Relaxed structures from a DFT study of these cases:
- the reaction Hf(tfac)* + Htfac(g) → Hf(tfac)2* + H* (on O) (tfac = trifluoroacetylacetonate) at a top Hf atom (originally bonded to 5 O) on bare amorphous HfO2
- a top Hf atom (originally bonded to 5 O) carrying 1 tfac (the surface has 1 H on its O atoms; tfac = trifluoroacetylacetonate) on bare amorphous HfO2
- a top Hf atom (originally bonded to 5 O) carrying 2 tfac (the surface has 2 H on its O atoms; tfac = trifluoroacetylacetonate) on bare amorphous HfO2

They can include metastable forms and reference structures, such as a clean host or a free molecule. Learned potentials proposed many of the starting structures, and made any amorphous part.

A slab (C10F6H16Hf28O63), relaxed in r2SCAN+rVV10 with the first 49 atoms held:
123
Lattice="11.0452 0 0 -0.3012 10.8186 0 0 0 30" pbc="T T F"
H 3.936 6.808 6
O 4.147 7.473 6.655
H 0.503 1.544 7.021
H 2.618 3.776 7.005
O 1.034 0.885 7.479
O 1.971 3.436 7.627
H 6.892 8.544 7.691
O 1.544 9.102 7.87
O 9.528 8.735 8.066
Hf 3.057 7.979 8.209
H 4.377 10.627 8.22
O 2.018 6.307 8.3
O 4.565 9.685 8.312
O 6.901 8.257 8.61
Hf -0.088 9.996 8.559
O 10.165 4.413 8.75
Hf 2.333 1.742 8.914
O 4.261 1.958 8.916
Hf 1.026 4.792 8.981
H 6.879 6.044 8.958
O 9.872 0.572 9.287
O 6.962 5.309 9.578
O 7.571 2.533 9.751
Hf 8.725 8.243 9.782
O 1.72 0.124 9.932
Hf 5.617 9.168 10.042
O 1.548 3.061 10.13
Hf 8.717 4.309 10.109
O 3.958 7.954 10.117
Hf 5.618 2.347 10.356
O 9.403 6.454 10.389
O 10.53 9.066 10.431
O 5.564 0.263 10.567
Hf 8.797 1.012 10.78
O 7.66 9.826 10.836
O 0.983 5.385 10.872
O 5.046 4.194 10.951
O 6.887 7.56 10.973
O 9.74 2.813 11.216
Hf 6.206 5.764 11.69
O 1.466 8.172 11.661
Hf 0.733 10.249 11.7
Hf -0.152 6.857 11.828
Hf 0.517 3.438 11.92
O 7.726 4.499 11.956
O 4.279 2.079 12.061
O 6.846 1.814 12.203
Hf 3.387 7.977 12.179
O 5.192 9.052 12.168
O 9.922 0.174 12.291
O 0.975 1.483 12.345
O 4.17 6.122 12.321
Hf 5.159 0.281 12.633
O 10.302 5.046 12.579
O 2.805 10.203 12.555
Hf 3.982 3.943 12.74
Hf 7.398 8.717 12.743
O 9.421 8.074 12.762
O 2.046 4.063 13.16
O 6.759 6.904 13.477
Hf 7.482 3.151 13.631
O 6.677 10.456 13.577
O 5.729 4.411 13.656
O 0.463 9.901 13.706
O 0.431 6.896 13.95
Hf 10.738 1.053 14
O 10.948 3.126 14.18
O 2.966 8.1 14.216
O 8.731 1.67 14.394
O 4.495 0.079 14.551
Hf 10.311 5.185 14.552
O 3.794 2.8 14.71
O 8.339 4.747 14.69
Hf 10.248 8.557 14.742
O 8.066 8.745 14.787
Hf 2.251 10.071 14.752
O 1.522 1.194 15.038
Hf 1.866 3.246 15.098
O 6.311 2.526 15.221
Hf 7.713 10.764 15.248
O 3.439 5.292 15.338
Hf 7.507 6.659 15.346
O 9.734 10.488 15.428
Hf 2.064 6.819 15.573
Hf 5.098 4.273 15.699
O 0.886 5.001 15.669
O 9.524 6.816 15.681
O 1.011 8.656 15.873
Hf 5.032 1.187 16.098
O 6.393 5.48 16.437
O 6.636 0.21 16.622
O 3.332 0.037 16.708
O 6.558 8.008 16.724
O 3.612 7.736 16.818
O 4.687 2.909 17.31
O 1.997 3.134 17.267
H 2.66 0.272 17.354
H 3.787 3.017 17.662
O 1.666 6.185 17.684
F -0.007 1.236 17.814
C 6.262 8.504 17.843
F 8.471 9.4 17.832
C 3.765 8.324 17.923
C 1.134 3.265 18.216
H 10.732 7.631 18.243
H 1.697 8.827 18.157
C 0.703 5.751 18.344
C 5.033 8.675 18.441
H 9.687 6.241 18.638
C 0.547 4.379 18.745
C 7.483 8.973 18.655
C 0.681 1.902 18.754
C 10.669 6.69 18.784
C 2.582 8.689 18.775
F 1.767 1.143 19.056
F 7.994 7.942 19.362
H 5.034 9.188 19.392
H 2.79 9.587 19.355
H 10.831 4.198 19.493
H 2.39 7.875 19.479
F 7.228 9.958 19.517
F 10.972 1.961 19.854
H 10.771 6.884 19.857

A slab (C10F6H16Hf28O63), relaxed in r2SCAN+rVV10 with the first 49 atoms held:
123
Lattice="11.0452 0 0 -0.3012 10.8186 0 0 0 30" pbc="T T F"
H 3.936 6.808 6
O 4.147 7.473 6.655
H 0.503 1.544 7.021
H 2.618 3.776 7.005
O 1.034 0.885 7.479
O 1.971 3.436 7.627
H 6.892 8.544 7.691
O 1.544 9.102 7.87
O 9.528 8.735 8.066
Hf 3.057 7.979 8.209
H 4.377 10.627 8.22
O 2.018 6.307 8.3
O 4.565 9.685 8.312
O 6.901 8.257 8.61
Hf -0.088 9.996 8.559
O 10.165 4.413 8.75
Hf 2.333 1.742 8.914
O 4.261 1.958 8.916
Hf 1.026 4.792 8.981
H 6.879 6.044 8.958
O 9.872 0.572 9.287
O 6.962 5.309 9.578
O 7.571 2.533 9.751
Hf 8.725 8.243 9.782
O 1.72 0.124 9.932
Hf 5.617 9.168 10.042
O 1.548 3.061 10.13
Hf 8.717 4.309 10.109
O 3.958 7.954 10.117
Hf 5.618 2.347 10.356
O 9.403 6.454 10.389
O 10.53 9.066 10.431
O 5.564 0.263 10.567
Hf 8.797 1.012 10.78
O 7.66 9.826 10.836
O 0.983 5.385 10.872
O 5.046 4.194 10.951
O 6.887 7.56 10.973
O 9.74 2.813 11.216
Hf 6.206 5.764 11.69
O 1.466 8.172 11.661
Hf 0.733 10.249 11.7
Hf -0.152 6.857 11.828
Hf 0.517 3.438 11.92
O 7.726 4.499 11.956
O 4.279 2.079 12.061
O 6.846 1.814 12.203
Hf 3.387 7.977 12.179
O 5.192 9.052 12.168
O 9.912 0.168 12.292
O 0.964 1.477 12.341
O 4.163 6.116 12.309
Hf 5.166 0.281 12.635
O 10.306 5.043 12.581
O 2.802 10.203 12.552
Hf 3.985 3.956 12.728
Hf 7.4 8.714 12.745
O 9.42 8.067 12.767
O 2.059 4.013 13.172
O 6.754 6.9 13.479
Hf 7.492 3.14 13.628
O 5.724 4.409 13.647
O 6.679 10.454 13.576
O 0.455 9.893 13.704
Hf 10.729 1.045 13.998
O 0.434 6.887 13.951
O 10.937 3.12 14.183
O 2.966 8.102 14.207
O 8.731 1.659 14.399
O 4.497 0.07 14.547
Hf 10.312 5.179 14.555
O 8.337 4.748 14.691
Hf 10.246 8.556 14.748
Hf 2.251 10.061 14.744
O 3.8 2.76 14.841
O 8.059 8.741 14.792
O 1.506 1.179 15.036
Hf 1.853 3.223 15.127
O 6.311 2.509 15.165
O 3.454 5.309 15.262
Hf 7.509 6.653 15.348
Hf 7.696 10.764 15.256
O 9.722 10.484 15.436
Hf 2.065 6.808 15.56
Hf 5.098 4.284 15.679
O 0.883 4.99 15.679
O 9.522 6.813 15.683
O 1.01 8.646 15.866
Hf 4.994 1.211 16.093
O 6.402 5.464 16.455
O 6.609 0.24 16.623
O 3.315 0.031 16.697
O 6.548 8.001 16.717
O 3.621 7.753 16.793
O 2.021 3.072 17.23
H 2.607 0.304 17.289
O 4.81 2.96 17.349
O 1.752 6.156 17.653
C 6.257 8.48 17.845
F 8.449 9.414 17.849
C 3.761 8.33 17.904
H 5.387 3.101 18.106
H 1.685 8.801 18.133
H 10.754 7.489 18.241
F 0.831 0.95 18.388
C 1.441 3.245 18.351
C 0.866 5.697 18.402
C 5.029 8.663 18.44
C 2.574 8.696 18.749
C 7.489 8.905 18.659
H 9.836 6.063 18.786
C 10.79 6.587 18.847
C 0.873 4.361 18.913
C 1.367 1.932 19.142
F 8.036 7.83 19.266
H 2.77 9.614 19.302
H 5.029 9.162 19.398
F 2.618 1.529 19.464
H 2.405 7.899 19.479
F 7.242 9.814 19.605
H 0.279 4.192 19.802
H -0.113 6.866 19.896
F 0.666 2 20.277

A slab (C10F6H16Hf28O63), relaxed in r2SCAN+rVV10 with the first 49 atoms held:
123
Lattice="11.0452 0 0 -0.3012 10.8186 0 0 0 30" pbc="T T F"
H 3.936 6.808 6
O 4.147 7.473 6.655
H 0.503 1.544 7.021
H 2.618 3.776 7.005
O 1.034 0.885 7.479
O 1.971 3.436 7.627
H 6.892 8.544 7.691
O 1.544 9.102 7.87
O 9.528 8.735 8.066
Hf 3.057 7.979 8.209
H 4.377 10.627 8.22
O 2.018 6.307 8.3
O 4.565 9.685 8.312
O 6.901 8.257 8.61
Hf -0.088 9.996 8.559
O 10.165 4.413 8.75
Hf 2.333 1.742 8.914
O 4.261 1.958 8.916
Hf 1.026 4.792 8.981
H 6.879 6.044 8.958
O 9.872 0.572 9.287
O 6.962 5.309 9.578
O 7.571 2.533 9.751
Hf 8.725 8.243 9.782
O 1.72 0.124 9.932
Hf 5.617 9.168 10.042
O 1.548 3.061 10.13
Hf 8.717 4.309 10.109
O 3.958 7.954 10.117
Hf 5.618 2.347 10.356
O 9.403 6.454 10.389
O 10.53 9.066 10.431
O 5.564 0.263 10.567
Hf 8.797 1.012 10.78
O 7.66 9.826 10.836
O 0.983 5.385 10.872
O 5.046 4.194 10.951
O 6.887 7.56 10.973
O 9.74 2.813 11.216
Hf 6.206 5.764 11.69
O 1.466 8.172 11.661
Hf 0.733 10.249 11.7
Hf -0.152 6.857 11.828
Hf 0.517 3.438 11.92
O 7.726 4.499 11.956
O 4.279 2.079 12.061
O 6.846 1.814 12.203
Hf 3.387 7.977 12.179
O 5.192 9.052 12.168
O 9.921 0.175 12.29
O 0.978 1.482 12.349
O 4.172 6.123 12.319
Hf 5.167 0.282 12.632
O 10.299 5.046 12.576
O 2.804 10.197 12.555
Hf 3.984 3.943 12.737
Hf 7.402 8.714 12.746
O 9.422 8.077 12.763
O 2.049 4.063 13.151
O 6.765 6.905 13.485
Hf 7.481 3.155 13.634
O 6.681 10.455 13.58
O 5.728 4.416 13.653
O 0.459 9.904 13.706
O 0.427 6.9 13.948
Hf 10.733 1.054 13.998
O 10.944 3.126 14.172
O 2.968 8.091 14.222
O 8.726 1.668 14.4
O 4.493 0.076 14.546
Hf 10.304 5.186 14.548
O 3.796 2.798 14.704
O 8.333 4.749 14.695
Hf 2.252 10.057 14.741
Hf 10.252 8.558 14.75
O 8.069 8.749 14.795
O 1.505 1.196 15.057
Hf 1.869 3.245 15.086
O 6.308 2.537 15.22
O 3.431 5.29 15.341
Hf 7.71 10.762 15.257
Hf 7.509 6.669 15.362
O 9.738 10.498 15.442
O 0.893 4.999 15.646
Hf 2.05 6.81 15.582
Hf 5.098 4.283 15.699
O 9.528 6.816 15.673
O 1.022 8.663 15.862
Hf 5.018 1.202 16.085
O 6.381 5.493 16.439
O 6.616 0.222 16.609
O 3.323 0.038 16.705
O 6.556 8.026 16.748
O 3.573 7.676 16.864
O 2.015 3.126 17.245
H 2.612 0.304 17.294
O 4.684 2.92 17.308
H 0.389 1.128 17.653
H 3.783 3.041 17.654
O 1.515 6.175 17.718
C 6.231 8.558 17.842
F 8.413 9.524 17.796
C 3.731 8.303 17.95
C 1.046 3.105 18.097
H 1.667 8.81 18.176
C 0.591 5.59 18.31
F 10.565 7.723 18.384
C 4.996 8.698 18.439
C 0.609 1.739 18.536
C 0.386 4.224 18.59
F 9.3 5.982 18.649
C 7.418 9.141 18.638
C 2.547 8.666 18.798
C 10.517 6.494 18.891
H 1.437 1.256 19.067
H 10.788 1.756 19.192
H 10.593 4.017 19.242
H 4.988 9.243 19.372
H 2.758 9.552 19.395
F 7.104 10.204 19.385
H 2.338 7.843 19.487
F 7.939 8.216 19.46
F 10.655 6.595 20.231

A slab (C10F6H16Hf28O63), relaxed in r2SCAN+rVV10 with the first 49 atoms held:
123
Lattice="11.0452 0 0 -0.3012 10.8186 0 0 0 30" pbc="T T F"
H 3.936 6.808 6
O 4.147 7.473 6.655
H 0.503 1.544 7.021
H 2.618 3.776 7.005
O 1.034 0.885 7.479
O 1.971 3.436 7.627
H 6.892 8.544 7.691
O 1.544 9.102 7.87
O 9.528 8.735 8.066
Hf 3.057 7.979 8.209
H 4.377 10.627 8.22
O 2.018 6.307 8.3
O 4.565 9.685 8.312
O 6.901 8.257 8.61
Hf -0.088 9.996 8.559
O 10.165 4.413 8.75
Hf 2.333 1.742 8.914
O 4.261 1.958 8.916
Hf 1.026 4.792 8.981
H 6.879 6.044 8.958
O 9.872 0.572 9.287
O 6.962 5.309 9.578
O 7.571 2.533 9.751
Hf 8.725 8.243 9.782
O 1.72 0.124 9.932
Hf 5.617 9.168 10.042
O 1.548 3.061 10.13
Hf 8.717 4.309 10.109
O 3.958 7.954 10.117
Hf 5.618 2.347 10.356
O 9.403 6.454 10.389
O 10.53 9.066 10.431
O 5.564 0.263 10.567
Hf 8.797 1.012 10.78
O 7.66 9.826 10.836
O 0.983 5.385 10.872
O 5.046 4.194 10.951
O 6.887 7.56 10.973
O 9.74 2.813 11.216
Hf 6.206 5.764 11.69
O 1.466 8.172 11.661
Hf 0.733 10.249 11.7
Hf -0.152 6.857 11.828
Hf 0.517 3.438 11.92
O 7.726 4.499 11.956
O 4.279 2.079 12.061
O 6.846 1.814 12.203
Hf 3.387 7.977 12.179
O 5.192 9.052 12.168
O 9.926 0.165 12.279
O 4.169 6.125 12.349
O 0.977 1.484 12.362
O 10.312 5.053 12.593
O 2.807 10.195 12.564
Hf 5.167 0.299 12.658
Hf 3.981 3.958 12.749
O 9.406 8.076 12.759
Hf 7.384 8.703 12.753
O 2.026 4.079 13.148
O 6.768 6.878 13.47
Hf 7.472 3.14 13.611
O 6.661 10.439 13.593
O 5.752 4.375 13.671
O 0.447 9.89 13.699
Hf 10.707 1.027 13.986
O 0.427 6.928 13.951
O 10.932 3.111 14.201
O 2.963 8.112 14.239
O 8.738 1.654 14.377
O 4.441 0.215 14.558
Hf 10.369 5.179 14.555
O 3.722 3.087 14.706
O 8.406 4.703 14.661
Hf 10.211 8.558 14.735
Hf 2.264 10.092 14.729
O 8.05 8.724 14.815
O 1.502 1.137 15.052
O 6.285 2.35 15.128
Hf 1.805 3.153 15.104
Hf 7.533 6.563 15.32
Hf 7.701 10.765 15.258
O 9.716 10.486 15.435
O 1.063 5.039 15.579
Hf 1.975 6.931 15.62
O 3.808 5.69 15.664
O 9.543 6.787 15.659
Hf 5.207 4.056 15.849
H 4.388 6.426 15.935
O 0.969 8.686 15.88
Hf 5.096 1.074 16.286
O 6.535 5.324 16.454
O 6.261 7.86 16.529
O 6.728 0.109 16.736
O 3.034 10.763 16.724
O 3.484 7.897 16.901
O 1.965 3.1 17.175
H 2.645 0.206 17.338
O 4.801 2.75 17.268
O 1.471 6.34 17.704
C 6.196 8.225 17.739
F 8.418 9.101 17.783
C 3.749 8.397 18.027
C 1.639 3.213 18.396
F 8.11 7.037 18.351
C 7.566 8.267 18.426
H 1.71 8.909 18.412
C 5.079 8.543 18.48
C 0.957 5.679 18.628
H 1.24 1.156 18.777
C 1.098 4.343 19.023
C 2.649 8.816 18.951
H 2.888 1.702 19.145
F 10.742 7.66 19.071
C 1.829 1.969 19.213
H 5.231 8.917 19.482
H 2.913 9.75 19.451
C 0.078 6.503 19.608
H 2.532 8.063 19.734
F 7.539 8.633 19.707
H 0.697 4.142 20.009
F 10.025 5.836 19.988
H 1.552 2.09 20.257
F 0.775 6.784 20.737
